Relaxed structures from a DFT study of these cases:
- a 2-atom Rh cluster on bare TiN(111), ending in Ti
- a single Rh adatom on bare TiN(111), ending in Ti
- a 3-atom Rh cluster on bare TiN(111), ending in Ti
- a 4-atom Rh cluster on bare TiN(111), ending in Ti
- a 5-atom Rh cluster on bare TiN(111), ending in Ti
- a 6-atom Rh cluster on bare TiN(111), ending in Ti

They can include metastable forms and reference structures, such as a clean host or a free molecule. Learned potentials proposed many of the starting structures, and made any amorphous part.

A slab (N36O12Rh3Ti48), relaxed in RPBE with the first 48 atoms held:
99
Lattice="10.3475 0 0 -5.1737 8.9612 0 0 0 26.7" pbc="T T F"
O 1.725 0 2
O 6.898 0 2
O -0.862 1.494 2
O 4.311 1.494 2
O 1.725 2.987 2
O 6.898 2.987 2
O -0.862 4.481 2
O 4.311 4.481 2
O -3.449 5.974 2
O 1.725 5.974 2
O -0.862 7.468 2
O 4.311 7.468 2
Ti 3.449 0 2.95
Ti 8.623 0 2.95
Ti 0.862 1.494 2.95
Ti 6.036 1.494 2.95
Ti -1.725 2.987 2.95
Ti 3.449 2.987 2.95
Ti 0.862 4.481 2.95
Ti 6.036 4.481 2.95
Ti -1.725 5.974 2.95
Ti 3.449 5.974 2.95
Ti -4.312 7.468 2.95
Ti 0.862 7.468 2.95
N 0 0 4.17
N 5.174 0 4.17
N 2.587 1.494 4.17
N 7.761 1.494 4.17
N 0 2.987 4.17
N 5.174 2.987 4.17
N -2.587 4.481 4.17
N 2.587 4.481 4.17
N 0 5.974 4.17
N 5.174 5.974 4.17
N -2.587 7.468 4.17
N 2.587 7.468 4.17
Ti 1.725 0 5.389
Ti 6.898 0 5.389
Ti -0.862 1.494 5.389
Ti 4.311 1.494 5.389
Ti 1.725 2.987 5.389
Ti 6.898 2.987 5.389
Ti -0.862 4.481 5.389
Ti 4.311 4.481 5.389
Ti -3.449 5.974 5.389
Ti 1.725 5.974 5.389
Ti -0.862 7.468 5.389
Ti 4.311 7.468 5.389
N 3.456 2.983 6.649
N 3.456 5.978 6.649
N 8.621 0.007 6.658
N 0.859 1.5 6.657
N 6.036 1.485 6.661
N 8.618 2.992 6.664
N 0.858 4.481 6.656
N 6.036 4.481 6.657
N -1.73 5.97 6.664
N -4.312 7.476 6.66
N 0.859 7.462 6.657
N -1.726 8.954 6.658
Ti -0.014 0.024 7.921
Ti 2.597 1.485 7.9
Ti 7.756 1.501 7.923
Ti -0.015 2.999 7.921
Ti 5.182 2.982 7.911
Ti 2.603 4.481 7.886
Ti 7.744 4.481 7.931
Ti -0.015 5.963 7.921
Ti 5.182 5.98 7.911
Ti -2.591 7.461 7.923
Ti 2.597 7.476 7.9
Ti -0.014 8.938 7.921
N 6.895 0.005 9.149
N 1.723 2.987 9.125
N 4.328 4.481 9.149
N 1.723 5.975 9.125
N -3.452 8.956 9.149
N 4.324 1.484 9.153
N 9.473 1.507 9.174
N 6.894 2.985 9.18
N -0.875 4.481 9.179
N 6.894 5.977 9.18
N -0.875 7.455 9.174
N 4.324 7.478 9.153
Ti 3.421 0.057 10.337
Ti 0.915 1.489 10.331
Ti 6.034 1.49 10.306
Ti -1.715 2.978 10.285
Ti 3.406 2.992 10.318
Ti 6.02 4.481 10.295
Ti -1.715 5.983 10.285
Ti 3.406 5.97 10.318
Ti -4.314 7.471 10.306
Ti 0.915 7.473 10.332
Ti 3.421 8.905 10.337
Ti 0.94 4.481 10.363
Rh 2.479 1.549 12.165
Rh 2.519 4.481 12.179
Rh 2.48 7.413 12.165

A slab (N36O12Rh4Ti48), relaxed in PBEsol with the first 48 atoms held:
100
Lattice="10.3475 0 0 -5.1737 8.9612 0 0 0 26.7" pbc="T T F"
O 1.725 0 2
O 6.898 0 2
O -0.862 1.494 2
O 4.311 1.494 2
O 1.725 2.987 2
O 6.898 2.987 2
O -0.862 4.481 2
O 4.311 4.481 2
O -3.449 5.974 2
O 1.725 5.974 2
O -0.862 7.468 2
O 4.311 7.468 2
Ti 3.449 0 2.95
Ti 8.623 0 2.95
Ti 0.862 1.494 2.95
Ti 6.036 1.494 2.95
Ti -1.725 2.987 2.95
Ti 3.449 2.987 2.95
Ti 0.862 4.481 2.95
Ti 6.036 4.481 2.95
Ti -1.725 5.974 2.95
Ti 3.449 5.974 2.95
Ti -4.312 7.468 2.95
Ti 0.862 7.468 2.95
N 0 0 4.17
N 5.174 0 4.17
N 2.587 1.494 4.17
N 7.761 1.494 4.17
N 0 2.987 4.17
N 5.174 2.987 4.17
N -2.587 4.481 4.17
N 2.587 4.481 4.17
N 0 5.974 4.17
N 5.174 5.974 4.17
N -2.587 7.468 4.17
N 2.587 7.468 4.17
Ti 1.725 0 5.389
Ti 6.898 0 5.389
Ti -0.862 1.494 5.389
Ti 4.311 1.494 5.389
Ti 1.725 2.987 5.389
Ti 6.898 2.987 5.389
Ti -0.862 4.481 5.389
Ti 4.311 4.481 5.389
Ti -3.449 5.974 5.389
Ti 1.725 5.974 5.389
Ti -0.862 7.468 5.389
Ti 4.311 7.468 5.389
N 0.857 1.503 6.6
N 6.031 1.481 6.609
N 3.453 2.99 6.602
N 8.617 2.989 6.612
N 0.864 4.486 6.612
N 6.048 4.48 6.614
N -1.724 5.972 6.621
N 3.462 5.972 6.609
N -4.306 7.467 6.612
N 0.857 7.457 6.614
N -1.728 8.955 6.612
N 3.444 8.959 6.602
Ti -0.01 0.017 7.809
Ti 2.577 1.51 7.809
Ti 7.754 1.481 7.825
Ti -0.007 2.999 7.835
Ti 5.183 2.987 7.817
Ti 2.6 4.48 7.824
Ti 5.208 5.962 7.843
Ti -2.581 7.455 7.847
Ti 2.582 7.46 7.817
Ti -0.007 8.925 7.842
Ti -2.578 4.481 7.854
Ti -0.005 5.967 7.854
N 1.724 0 9.02
N -0.873 1.51 9.045
N 4.314 1.489 9.018
N 1.715 3.005 9.045
N 4.323 4.476 9.048
N 4.314 7.464 9.018
N 1.722 8.949 9.047
N 6.903 2.984 9.053
N -0.861 4.479 9.09
N -3.437 5.968 9.094
N 1.725 5.969 9.053
N -0.864 7.453 9.093
Ti 8.622 2.973 10.149
Ti 0.875 4.474 10.149
Ti -1.73 5.984 10.146
Ti 3.412 0.067 10.203
Ti 0.884 1.458 10.171
Ti 6.005 1.539 10.181
Ti 3.467 2.941 10.173
Ti 5.981 4.414 10.192
Ti 3.425 6.024 10.181
Ti -4.351 7.535 10.204
Ti 0.947 7.482 10.193
Ti 3.481 8.924 10.173
Rh 2.59 1.38 11.972
Rh 5.121 2.809 11.966
Rh 2.759 7.422 11.966
Rh -5.084 8.899 11.972

A slab (N36O12Rh4Ti48, net moment 1.4 μB), relaxed in r2SCAN+rVV10 with the first 48 atoms held:
100
Lattice="10.3475 0 0 -5.1737 8.9612 0 0 0 26.7" pbc="T T F"
O 1.725 0 2
O 6.898 0 2
O -0.862 1.494 2
O 4.311 1.494 2
O 1.725 2.987 2
O 6.898 2.987 2
O -0.862 4.481 2
O 4.311 4.481 2
O -3.449 5.974 2
O 1.725 5.974 2
O -0.862 7.468 2
O 4.311 7.468 2
Ti 3.449 0 2.95
Ti 8.623 0 2.95
Ti 0.862 1.494 2.95
Ti 6.036 1.494 2.95
Ti -1.725 2.987 2.95
Ti 3.449 2.987 2.95
Ti 0.862 4.481 2.95
Ti 6.036 4.481 2.95
Ti -1.725 5.974 2.95
Ti 3.449 5.974 2.95
Ti -4.312 7.468 2.95
Ti 0.862 7.468 2.95
N 0 0 4.17
N 5.174 0 4.17
N 2.587 1.494 4.17
N 7.761 1.494 4.17
N 0 2.987 4.17
N 5.174 2.987 4.17
N -2.587 4.481 4.17
N 2.587 4.481 4.17
N 0 5.974 4.17
N 5.174 5.974 4.17
N -2.587 7.468 4.17
N 2.587 7.468 4.17
Ti 1.725 0 5.389
Ti 6.898 0 5.389
Ti -0.862 1.494 5.389
Ti 4.311 1.494 5.389
Ti 1.725 2.987 5.389
Ti 6.898 2.987 5.389
Ti -0.862 4.481 5.389
Ti 4.311 4.481 5.389
Ti -3.449 5.974 5.389
Ti 1.725 5.974 5.389
Ti -0.862 7.468 5.389
Ti 4.311 7.468 5.389
N 0.858 1.501 6.612
N 6.032 1.482 6.622
N 3.452 2.99 6.614
N 8.619 2.989 6.624
N 0.863 4.485 6.625
N 6.045 4.48 6.625
N -1.723 5.972 6.633
N 3.462 5.972 6.622
N -4.306 7.468 6.625
N 0.858 7.46 6.625
N -1.728 8.957 6.625
N 3.445 8.96 6.614
Ti -0.01 0.017 7.835
Ti 2.577 1.51 7.835
Ti 7.755 1.482 7.847
Ti 5.182 2.986 7.841
Ti 2.6 4.479 7.847
Ti 2.583 7.461 7.841
Ti -0.004 2.994 7.859
Ti -2.58 4.479 7.874
Ti -0.002 5.968 7.874
Ti 5.206 5.963 7.865
Ti -2.582 7.459 7.869
Ti -0.007 8.928 7.865
N 4.312 1.492 9.05
N 4.313 7.466 9.05
N 1.724 0.002 9.053
N 9.477 1.506 9.073
N 1.718 3.001 9.073
N 6.898 2.987 9.076
N -0.862 4.48 9.101
N 4.326 4.475 9.072
N -3.432 5.968 9.099
N 1.725 5.974 9.075
N -0.865 7.45 9.099
N 1.723 8.945 9.072
Ti 0.88 1.465 10.227
Ti 6.014 1.535 10.235
Ti 3.465 2.954 10.232
Ti 8.623 2.974 10.206
Ti 5.99 4.432 10.243
Ti 0.874 4.474 10.207
Ti -1.732 5.987 10.198
Ti 3.424 6.014 10.235
Ti 0.927 7.483 10.243
Ti 3.471 8.931 10.232
Ti 3.422 0.053 10.263
Ti 6.004 7.518 10.263
Rh 2.596 1.381 12.017
Rh 5.139 2.823 12.01
Rh 2.74 7.414 12.009
Rh -5.085 8.894 12.017

A slab (N36O12Rh4Ti48), relaxed in RPBE with the first 48 atoms held:
100
Lattice="10.3475 0 0 -5.1737 8.9612 0 0 0 26.7" pbc="T T F"
O 1.725 0 2
O 6.898 0 2
O -0.862 1.494 2
O 4.311 1.494 2
O 1.725 2.987 2
O 6.898 2.987 2
O -0.862 4.481 2
O 4.311 4.481 2
O -3.449 5.974 2
O 1.725 5.974 2
O -0.862 7.468 2
O 4.311 7.468 2
Ti 3.449 0 2.95
Ti 8.623 0 2.95
Ti 0.862 1.494 2.95
Ti 6.036 1.494 2.95
Ti -1.725 2.987 2.95
Ti 3.449 2.987 2.95
Ti 0.862 4.481 2.95
Ti 6.036 4.481 2.95
Ti -1.725 5.974 2.95
Ti 3.449 5.974 2.95
Ti -4.312 7.468 2.95
Ti 0.862 7.468 2.95
N 0 0 4.17
N 5.174 0 4.17
N 2.587 1.494 4.17
N 7.761 1.494 4.17
N 0 2.987 4.17
N 5.174 2.987 4.17
N -2.587 4.481 4.17
N 2.587 4.481 4.17
N 0 5.974 4.17
N 5.174 5.974 4.17
N -2.587 7.468 4.17
N 2.587 7.468 4.17
Ti 1.725 0 5.389
Ti 6.898 0 5.389
Ti -0.862 1.494 5.389
Ti 4.311 1.494 5.389
Ti 1.725 2.987 5.389
Ti 6.898 2.987 5.389
Ti -0.862 4.481 5.389
Ti 4.311 4.481 5.389
Ti -3.449 5.974 5.389
Ti 1.725 5.974 5.389
Ti -0.862 7.468 5.389
Ti 4.311 7.468 5.389
N 0.858 1.501 6.65
N 6.032 1.483 6.656
N 3.452 2.989 6.65
N 8.619 2.987 6.658
N 0.864 4.484 6.658
N 6.045 4.48 6.659
N -1.724 5.973 6.665
N 3.46 5.972 6.656
N -4.307 7.469 6.658
N 0.859 7.459 6.659
N -1.728 8.958 6.658
N 3.446 8.96 6.65
Ti 10.337 0.016 7.895
Ti 2.578 1.511 7.895
Ti 7.756 1.48 7.904
Ti -0.005 2.995 7.916
Ti 5.182 2.987 7.9
Ti -2.576 4.479 7.928
Ti 2.601 4.478 7.904
Ti -0.004 5.964 7.928
Ti 5.205 5.965 7.919
Ti -2.582 7.459 7.925
Ti 2.583 7.46 7.9
Ti -0.008 8.93 7.919
N 1.724 0.002 9.134
N 4.314 1.492 9.13
N 4.311 7.465 9.13
N 9.474 1.507 9.155
N 1.719 3.004 9.155
N 6.903 2.985 9.155
N -0.861 4.478 9.184
N 4.326 4.478 9.151
N -3.433 5.971 9.18
N 1.724 5.969 9.155
N -0.868 7.452 9.18
N 1.72 8.947 9.15
Ti 0.88 1.464 10.323
Ti 6.013 1.535 10.331
Ti 3.473 2.953 10.329
Ti 8.626 2.976 10.297
Ti 5.994 4.435 10.328
Ti 0.87 4.473 10.297
Ti -1.73 5.984 10.284
Ti 3.424 6.015 10.331
Ti 0.923 7.481 10.328
Ti 3.467 8.924 10.329
Ti 3.419 0.058 10.357
Ti 6.001 7.523 10.357
Rh 2.605 1.38 12.177
Rh 5.177 2.845 12.166
Rh 2.703 7.393 12.166
Rh -5.088 8.886 12.177

A slab (N36O12Rh5Ti48), relaxed in PBEsol with the first 48 atoms held:
101
Lattice="10.3475 0 0 -5.1737 8.9612 0 0 0 26.7" pbc="T T F"
O 1.725 0 2
O 6.898 0 2
O -0.862 1.494 2
O 4.311 1.494 2
O 1.725 2.987 2
O 6.898 2.987 2
O -0.862 4.481 2
O 4.311 4.481 2
O -3.449 5.974 2
O 1.725 5.974 2
O -0.862 7.468 2
O 4.311 7.468 2
Ti 3.449 0 2.95
Ti 8.623 0 2.95
Ti 0.862 1.494 2.95
Ti 6.036 1.494 2.95
Ti -1.725 2.987 2.95
Ti 3.449 2.987 2.95
Ti 0.862 4.481 2.95
Ti 6.036 4.481 2.95
Ti -1.725 5.974 2.95
Ti 3.449 5.974 2.95
Ti -4.312 7.468 2.95
Ti 0.862 7.468 2.95
N 0 0 4.17
N 5.174 0 4.17
N 2.587 1.494 4.17
N 7.761 1.494 4.17
N 0 2.987 4.17
N 5.174 2.987 4.17
N -2.587 4.481 4.17
N 2.587 4.481 4.17
N 0 5.974 4.17
N 5.174 5.974 4.17
N -2.587 7.468 4.17
N 2.587 7.468 4.17
Ti 1.725 0 5.389
Ti 6.898 0 5.389
Ti -0.862 1.494 5.389
Ti 4.311 1.494 5.389
Ti 1.725 2.987 5.389
Ti 6.898 2.987 5.389
Ti -0.862 4.481 5.389
Ti 4.311 4.481 5.389
Ti -3.449 5.974 5.389
Ti 1.725 5.974 5.389
Ti -0.862 7.468 5.389
Ti 4.311 7.468 5.389
N 3.44 0.002 6.607
N 0.864 1.502 6.604
N 6.027 1.496 6.603
N -1.719 2.993 6.604
N 3.445 2.995 6.616
N 0.867 4.488 6.615
N 6.043 4.473 6.607
N -1.715 5.974 6.616
N 3.452 5.973 6.611
N -4.305 7.461 6.602
N 0.86 7.47 6.611
N 3.446 8.956 6.603
Ti 5.149 0.008 7.826
Ti 2.579 1.492 7.839
Ti 7.745 1.501 7.799
Ti 0.011 3.005 7.83
Ti 5.172 2.987 7.833
Ti 7.763 4.473 7.839
Ti 5.193 5.956 7.826
Ti 2.576 7.449 7.822
Ti -2.586 7.466 7.833
Ti -5.16 8.951 7.8
Ti 2.579 4.496 7.852
Ti 0.017 5.976 7.852
N 1.736 0 9.045
N 6.89 0 9.015
N 9.484 1.492 9.004
N 6.893 2.997 9.044
N 4.316 7.461 9.015
N 4.294 1.504 9.06
N 1.735 2.997 9.061
N -0.859 4.494 9.061
N 4.312 4.476 9.061
N -3.432 5.964 9.06
N 1.723 5.971 9.094
N -0.866 7.466 9.061
Ti 3.507 0.007 10.198
Ti 8.652 0.051 10.203
Ti 0.823 1.477 10.194
Ti 6.072 1.468 10.165
Ti 8.629 2.945 10.194
Ti 3.445 2.991 10.163
Ti 0.828 4.422 10.196
Ti 6.013 4.534 10.198
Ti -1.719 5.973 10.164
Ti 3.519 5.991 10.179
Ti 0.842 7.537 10.18
Ti 5.996 7.484 10.165
Rh 7.786 1.422 11.988
Rh -0.115 2.794 11.993
Rh 5.093 6.098 11.959
Rh 0.144 8.949 11.959
Rh 5.096 8.952 11.988

A slab (N36O12Rh5Ti48), relaxed in PBEsol with the first 48 atoms held:
101
Lattice="10.3475 0 0 -5.1737 8.9612 0 0 0 26.7" pbc="T T F"
O 1.725 0 2
O 6.898 0 2
O -0.862 1.494 2
O 4.311 1.494 2
O 1.725 2.987 2
O 6.898 2.987 2
O -0.862 4.481 2
O 4.311 4.481 2
O -3.449 5.974 2
O 1.725 5.974 2
O -0.862 7.468 2
O 4.311 7.468 2
Ti 3.449 0 2.95
Ti 8.623 0 2.95
Ti 0.862 1.494 2.95
Ti 6.036 1.494 2.95
Ti -1.725 2.987 2.95
Ti 3.449 2.987 2.95
Ti 0.862 4.481 2.95
Ti 6.036 4.481 2.95
Ti -1.725 5.974 2.95
Ti 3.449 5.974 2.95
Ti -4.312 7.468 2.95
Ti 0.862 7.468 2.95
N 0 0 4.17
N 5.174 0 4.17
N 2.587 1.494 4.17
N 7.761 1.494 4.17
N 0 2.987 4.17
N 5.174 2.987 4.17
N -2.587 4.481 4.17
N 2.587 4.481 4.17
N 0 5.974 4.17
N 5.174 5.974 4.17
N -2.587 7.468 4.17
N 2.587 7.468 4.17
Ti 1.725 0 5.389
Ti 6.898 0 5.389
Ti -0.862 1.494 5.389
Ti 4.311 1.494 5.389
Ti 1.725 2.987 5.389
Ti 6.898 2.987 5.389
Ti -0.862 4.481 5.389
Ti 4.311 4.481 5.389
Ti -3.449 5.974 5.389
Ti 1.725 5.974 5.389
Ti -0.862 7.468 5.389
Ti 4.311 7.468 5.389
N 3.445 0.007 6.614
N 8.63 -0.001 6.603
N 0.869 1.495 6.617
N 6.04 1.491 6.606
N -1.713 2.984 6.61
N 3.445 2.982 6.617
N 0.862 4.481 6.616
N 6.033 4.474 6.603
N -1.726 5.979 6.602
N 3.445 5.962 6.61
N 0.859 7.471 6.602
N 6.036 7.463 6.606
Ti 0.012 0 7.824
Ti 5.18 0 7.83
Ti 7.777 1.479 7.819
Ti 0.022 2.971 7.849
Ti 5.168 2.977 7.823
Ti -2.587 4.488 7.808
Ti 2.588 4.453 7.85
Ti -0.011 5.992 7.82
Ti 5.177 5.953 7.819
Ti -2.59 7.462 7.831
Ti 2.58 7.471 7.807
Ti 2.582 1.503 7.858
N 6.903 2.986 9.018
N -0.861 4.479 9.025
N -3.445 5.973 9.044
N 1.725 5.972 9.025
N 4.31 7.463 9.019
N 1.723 8.957 9.044
N 1.731 0.002 9.061
N -0.855 1.49 9.06
N 4.308 1.489 9.06
N 1.731 2.976 9.105
N 4.31 4.472 9.06
N -0.872 7.485 9.053
Ti 0.811 1.431 10.193
Ti 6.02 1.54 10.178
Ti 3.53 3.001 10.194
Ti 8.586 3.049 10.198
Ti 0.83 4.536 10.198
Ti 6.069 4.454 10.171
Ti -1.703 5.937 10.18
Ti 3.415 6.037 10.199
Ti 0.885 7.432 10.18
Ti 6.005 7.505 10.177
Ti 3.457 8.919 10.171
Ti -1.719 8.954 10.154
Rh 5.376 2.937 11.963
Rh -2.468 4.404 11.97
Rh 0.065 5.857 11.97
Rh 2.587 7.327 11.97
Rh 5.109 8.758 11.963

A slab (N36O12Rh5Ti48), relaxed in PBEsol with the first 48 atoms held:
101
Lattice="10.3475 0 0 -5.1737 8.9612 0 0 0 26.7" pbc="T T F"
O 1.725 0 2
O 6.898 0 2
O -0.862 1.494 2
O 4.311 1.494 2
O 1.725 2.987 2
O 6.898 2.987 2
O -0.862 4.481 2
O 4.311 4.481 2
O -3.449 5.974 2
O 1.725 5.974 2
O -0.862 7.468 2
O 4.311 7.468 2
Ti 3.449 0 2.95
Ti 8.623 0 2.95
Ti 0.862 1.494 2.95
Ti 6.036 1.494 2.95
Ti -1.725 2.987 2.95
Ti 3.449 2.987 2.95
Ti 0.862 4.481 2.95
Ti 6.036 4.481 2.95
Ti -1.725 5.974 2.95
Ti 3.449 5.974 2.95
Ti -4.312 7.468 2.95
Ti 0.862 7.468 2.95
N 0 0 4.17
N 5.174 0 4.17
N 2.587 1.494 4.17
N 7.761 1.494 4.17
N 0 2.987 4.17
N 5.174 2.987 4.17
N -2.587 4.481 4.17
N 2.587 4.481 4.17
N 0 5.974 4.17
N 5.174 5.974 4.17
N -2.587 7.468 4.17
N 2.587 7.468 4.17
Ti 1.725 0 5.389
Ti 6.898 0 5.389
Ti -0.862 1.494 5.389
Ti 4.311 1.494 5.389
Ti 1.725 2.987 5.389
Ti 6.898 2.987 5.389
Ti -0.862 4.481 5.389
Ti 4.311 4.481 5.389
Ti -3.449 5.974 5.389
Ti 1.725 5.974 5.389
Ti -0.862 7.468 5.389
Ti 4.311 7.468 5.389
N 3.453 0 6.592
N 8.617 0 6.615
N 0.85 1.487 6.614
N 6.047 1.506 6.601
N -1.724 2.993 6.615
N 3.454 2.994 6.601
N 0.866 4.463 6.613
N 6.039 4.498 6.614
N -1.72 5.968 6.601
N 3.449 5.969 6.615
N 0.874 7.456 6.601
N 6.023 7.474 6.614
Ti 5.206 0 7.788
Ti 2.579 1.498 7.8
Ti 7.764 1.505 7.841
Ti 5.187 3.012 7.825
Ti -2.582 4.492 7.841
Ti 2.592 4.468 7.841
Ti 0.013 5.949 7.824
Ti -2.595 7.463 7.799
Ti 2.591 7.456 7.841
Ti 10.318 0 7.86
Ti -0.011 2.965 7.86
Ti 5.163 5.996 7.86
N 1.711 0 9.017
N 6.921 0 9.038
N 4.319 1.503 8.985
N -0.854 7.458 8.985
N 9.473 1.494 9.104
N 1.715 2.982 9.051
N 6.911 3.005 9.061
N -0.855 4.465 9.062
N 4.319 4.496 9.063
N 1.737 5.957 9.061
N 6.889 5.979 9.051
N 4.3 7.467 9.104
Ti 3.471 -0.001 10.134
Ti 8.602 0 10.144
Ti 0.959 1.494 10.196
Ti 5.978 1.49 10.181
Ti 3.485 2.937 10.174
Ti -1.728 3.002 10.166
Ti 6.011 4.436 10.201
Ti 0.836 4.526 10.2
Ti -1.688 6.024 10.174
Ti 3.446 5.959 10.165
Ti -4.215 7.467 10.196
Ti 0.805 7.471 10.181
Rh 2.6 1.405 11.989
Rh 5.041 2.779 11.988
Rh -0.131 6.175 11.987
Rh -2.573 7.552 11.99
Rh -0.09 8.958 11.995

A slab (N36O12Rh5Ti48), relaxed in r2SCAN+rVV10 with the first 48 atoms held:
101
Lattice="10.3475 0 0 -5.1737 8.9612 0 0 0 26.7" pbc="T T F"
O 1.725 0 2
O 6.898 0 2
O -0.862 1.494 2
O 4.311 1.494 2
O 1.725 2.987 2
O 6.898 2.987 2
O -0.862 4.481 2
O 4.311 4.481 2
O -3.449 5.974 2
O 1.725 5.974 2
O -0.862 7.468 2
O 4.311 7.468 2
Ti 3.449 0 2.95
Ti 8.623 0 2.95
Ti 0.862 1.494 2.95
Ti 6.036 1.494 2.95
Ti -1.725 2.987 2.95
Ti 3.449 2.987 2.95
Ti 0.862 4.481 2.95
Ti 6.036 4.481 2.95
Ti -1.725 5.974 2.95
Ti 3.449 5.974 2.95
Ti -4.312 7.468 2.95
Ti 0.862 7.468 2.95
N 0 0 4.17
N 5.174 0 4.17
N 2.587 1.494 4.17
N 7.761 1.494 4.17
N 0 2.987 4.17
N 5.174 2.987 4.17
N -2.587 4.481 4.17
N 2.587 4.481 4.17
N 0 5.974 4.17
N 5.174 5.974 4.17
N -2.587 7.468 4.17
N 2.587 7.468 4.17
Ti 1.725 0 5.389
Ti 6.898 0 5.389
Ti -0.862 1.494 5.389
Ti 4.311 1.494 5.389
Ti 1.725 2.987 5.389
Ti 6.898 2.987 5.389
Ti -0.862 4.481 5.389
Ti 4.311 4.481 5.389
Ti -3.449 5.974 5.389
Ti 1.725 5.974 5.389
Ti -0.862 7.468 5.389
Ti 4.311 7.468 5.389
N 3.447 0.006 6.626
N 8.628 -0.001 6.615
N 0.867 1.495 6.627
N 6.041 1.491 6.619
N -1.714 2.985 6.623
N 3.446 2.983 6.627
N 0.861 4.481 6.627
N 6.035 4.475 6.614
N -1.726 5.977 6.614
N 3.445 5.965 6.623
N 0.86 7.471 6.614
N 6.036 7.464 6.619
Ti 0.01 0 7.847
Ti 7.775 1.48 7.84
Ti 5.169 2.977 7.847
Ti -2.587 4.486 7.833
Ti -0.01 5.992 7.842
Ti 5.178 5.956 7.835
Ti -2.588 7.461 7.848
Ti 2.581 7.472 7.833
Ti 2.582 1.501 7.877
Ti 0.019 2.973 7.869
Ti 2.588 4.456 7.866
Ti 0.007 8.96 7.851
N 6.902 2.987 9.05
N 4.31 7.465 9.048
N 1.728 0.001 9.081
N -0.851 1.488 9.083
N 4.309 1.492 9.082
N 1.729 2.978 9.106
N -0.863 4.482 9.054
N 4.31 4.467 9.077
N -3.444 5.969 9.067
N 1.723 5.976 9.053
N -0.87 7.484 9.079
N 1.727 8.956 9.072
Ti 0.821 1.448 10.245
Ti 6.02 1.529 10.238
Ti 3.506 3.001 10.241
Ti 6.058 4.463 10.227
Ti -1.711 5.95 10.234
Ti 3.421 6.022 10.25
Ti 0.879 7.444 10.238
Ti 6.015 7.497 10.231
Ti 3.455 8.931 10.233
Ti -1.721 8.956 10.211
Ti 8.593 3.038 10.257
Ti 0.838 4.522 10.253
Rh 5.318 2.942 12.007
Rh -2.489 4.415 12.018
Rh 0.064 5.863 12.017
Rh 2.606 7.332 12.019
Rh 5.151 8.794 12.009

A slab (N36O12Rh5Ti48), relaxed in RPBE with the first 48 atoms held:
101
Lattice="10.3475 0 0 -5.1737 8.9612 0 0 0 26.7" pbc="T T F"
O 1.725 0 2
O 6.898 0 2
O -0.862 1.494 2
O 4.311 1.494 2
O 1.725 2.987 2
O 6.898 2.987 2
O -0.862 4.481 2
O 4.311 4.481 2
O -3.449 5.974 2
O 1.725 5.974 2
O -0.862 7.468 2
O 4.311 7.468 2
Ti 3.449 0 2.95
Ti 8.623 0 2.95
Ti 0.862 1.494 2.95
Ti 6.036 1.494 2.95
Ti -1.725 2.987 2.95
Ti 3.449 2.987 2.95
Ti 0.862 4.481 2.95
Ti 6.036 4.481 2.95
Ti -1.725 5.974 2.95
Ti 3.449 5.974 2.95
Ti -4.312 7.468 2.95
Ti 0.862 7.468 2.95
N 0 0 4.17
N 5.174 0 4.17
N 2.587 1.494 4.17
N 7.761 1.494 4.17
N 0 2.987 4.17
N 5.174 2.987 4.17
N -2.587 4.481 4.17
N 2.587 4.481 4.17
N 0 5.974 4.17
N 5.174 5.974 4.17
N -2.587 7.468 4.17
N 2.587 7.468 4.17
Ti 1.725 0 5.389
Ti 6.898 0 5.389
Ti -0.862 1.494 5.389
Ti 4.311 1.494 5.389
Ti 1.725 2.987 5.389
Ti 6.898 2.987 5.389
Ti -0.862 4.481 5.389
Ti 4.311 4.481 5.389
Ti -3.449 5.974 5.389
Ti 1.725 5.974 5.389
Ti -0.862 7.468 5.389
Ti 4.311 7.468 5.389
N 3.447 0.004 6.659
N 0.866 1.494 6.66
N 6.04 1.492 6.654
N -1.716 2.985 6.656
N 3.447 2.984 6.661
N 0.862 4.481 6.66
N 6.035 4.476 6.651
N -1.726 5.976 6.65
N 3.447 5.966 6.657
N 0.861 7.47 6.65
N 6.036 7.463 6.654
N 3.454 8.96 6.651
Ti 0.01 0 7.905
Ti 2.583 1.5 7.926
Ti 7.775 1.481 7.896
Ti 0.017 2.976 7.921
Ti 5.169 2.979 7.905
Ti -2.588 4.486 7.896
Ti 2.588 4.46 7.921
Ti -0.009 5.99 7.902
Ti 5.177 5.955 7.896
Ti -2.587 7.46 7.907
Ti 2.583 7.472 7.895
Ti 0.007 8.958 7.907
N 6.9 2.986 9.132
N -0.863 4.48 9.135
N -3.447 5.969 9.149
N 1.726 5.975 9.135
N 4.312 7.465 9.133
N 1.728 8.957 9.149
N 1.73 0 9.157
N -0.851 1.492 9.16
N 4.309 1.489 9.157
N 1.728 2.981 9.18
N 4.307 4.47 9.16
N -0.872 7.485 9.16
Ti 0.827 1.452 10.331
Ti 6.02 1.525 10.326
Ti 3.503 2.997 10.331
Ti 0.837 4.524 10.346
Ti 6.055 4.459 10.329
Ti -1.711 5.947 10.329
Ti 0.879 7.442 10.329
Ti 6.017 7.497 10.326
Ti 3.459 8.934 10.328
Ti -1.724 8.96 10.309
Ti 8.591 3.037 10.352
Ti 3.422 6.027 10.353
Rh 5.269 2.892 12.156
Rh -2.501 4.4 12.171
Rh 0.065 5.862 12.168
Rh 2.613 7.355 12.171
Rh 5.209 8.834 12.155
